Relaxed surfaces of Pb2SbI (R-3m)

Miller indices refer to the conventional cell with roughly a = 4.6 Å, c = 23.5 Å. A slab's termination, or an adsorbate's site, needn't be the most stable one. Unless it was free, the lattice is the bulk crystal's, which may come from another functional.

A (0001) slab (4 I, 8 Pb and 4 Sb atoms), relaxed in r2SCAN:
16
Lattice="4.6339 0 0 0 8.0262 0 0 0 30.1216" pbc="T T F"
I 0 0.03 7.363
Pb 2.317 6.853 9.351
Pb 0 2.508 9.518
Sb 0 5.35 11.074
Sb 2.317 1.318 11.165
Pb 2.317 4.135 12.716
Pb 0 7.868 12.814
I 2.317 6.707 15.03
I 0 2.657 15.092
Pb 2.317 1.496 17.308
Pb 0 5.228 17.405
Sb 0 0.02 18.956
Sb 2.317 4.014 19.048
Pb 2.317 6.856 20.603
Pb 0 2.511 20.77
I 2.317 1.308 22.759

A (0001) slab (2 I, 4 Pb and 2 Sb atoms), relaxed in r2SCAN with the first 3 atoms held:
8
Lattice="4.6339 0 0 -2.317 4.0131 0 0 0 27.8422" pbc="T T F"
Sb 2.317 1.338 11.135
Pb 0 0 12.781
I 0 2.675 15.061
I 0 0 7.442
Pb 0 2.675 9.315
Pb 2.317 1.338 17.019
Sb 0 0 18.82
Pb 0 2.675 20.331

A (10-14) slab (5 I, 10 Pb and 5 Sb atoms), relaxed in r2SCAN:
20
Lattice="4.6339 0 0 0 9.5008 0 0 0 28.0412" pbc="T T F"
Sb 2.317 7.283 7.328
I 2.317 2.463 7.428
Pb 0 5.258 7.522
Pb 0 9.409 7.659
Pb 2.317 7.466 10.402
Sb 0 0.055 10.724
I 0 4.815 10.654
Pb 2.317 2.139 10.836
Pb 0 0.135 13.836
Sb 2.317 2.26 14.021
I 2.317 7.011 14.021
Pb 0 4.385 14.205
Pb 2.317 2.381 17.206
Sb 0 4.465 17.317
I 0 9.206 17.387
Pb 2.317 6.555 17.639
Pb 0 4.612 20.382
Pb 0 8.764 20.519
I 2.317 2.057 20.613
Sb 2.317 6.738 20.713

A (10-17) slab (12 I, 24 Pb and 12 Sb atoms), relaxed in r2SCAN:
48
Lattice="9.2679 0 0 -2.317 12.2195 0 0 0 29.8899" pbc="T T F"
I -0.014 7.478 7.323
Pb 2.158 5.122 8.201
Pb 7.091 5.118 8.214
Sb -0.005 2.981 8.435
Sb 4.624 3.059 8.43
Pb 2.4 1.124 9.22
Pb 6.85 1.133 9.213
I 2.326 10.687 9.788
I 6.938 10.679 9.856
Pb -0.008 8.282 10.501
Pb 4.633 8.317 10.708
Sb 2.305 6.18 11.062
Sb 6.954 6.181 11.075
Pb 4.625 4.102 11.326
Pb -0.003 4.092 11.367
I 2.313 1.532 12.325
I 6.95 1.538 12.321
Pb 6.948 11.138 13.19
Pb 2.325 11.173 13.28
Sb -0.003 9.126 13.651
Sb 4.637 9.094 13.674
Pb 2.269 7.006 14.032
Pb 6.998 7.008 14.058
I 0.004 4.564 14.921
I 4.63 4.58 14.969
Pb 6.904 2.136 15.832
Pb 2.365 2.139 15.858
Sb 4.637 0.018 16.239
Sb -0.003 0.05 16.216
Pb -0.008 10.191 16.61
Pb 4.637 10.226 16.7
I 2.321 7.612 17.565
I 6.951 7.607 17.569
Pb 4.637 5.053 18.523
Pb 0.009 5.043 18.564
Sb 2.328 2.964 18.828
Sb 6.948 2.964 18.815
Pb 0.001 0.827 19.182
Pb 4.642 0.862 19.389
I 4.647 10.685 20.034
I -0.009 10.677 20.102
Pb 2.234 8.02 20.67
Pb 7.051 8.011 20.677
Sb 0.01 6.085 21.46
Sb 4.639 6.163 21.455
Pb 2.476 4.022 21.689
Pb 6.811 4.026 21.676
I 4.648 1.666 22.567

A (1 0 -1 10) slab (7 I, 14 Pb and 7 Sb atoms), relaxed in r2SCAN:
28
Lattice="4.6339 0 0 0 15.5106 0 0 0 28.0926" pbc="T T F"
Pb 0 8.635 7.403
Sb 2.317 6.7 7.923
I 0 14.567 8.045
Pb 0 4.973 9.138
Pb 2.317 12.57 9.146
Sb 0 10.372 9.87
I 2.317 2.547 10.036
Pb 2.317 8.437 10.579
Pb 0 0.198 11.2
I 0 6.024 12.041
Sb 2.317 13.705 11.996
Pb 0 11.67 12.67
Pb 2.317 3.601 13.305
Sb 0 1.666 14.046
I 2.317 9.422 14.046
Pb 2.317 15.242 14.788
Pb 0 7.173 15.423
Sb 2.317 5.139 16.097
I 0 12.819 16.051
Pb 0 3.134 16.893
Pb 2.317 10.406 17.514
I 2.317 0.786 18.057
Sb 0 8.471 18.222
Pb 2.317 6.274 18.946
Pb 0 13.87 18.955
I 0 4.276 20.048
Sb 2.317 12.143 20.17
Pb 0 10.209 20.69
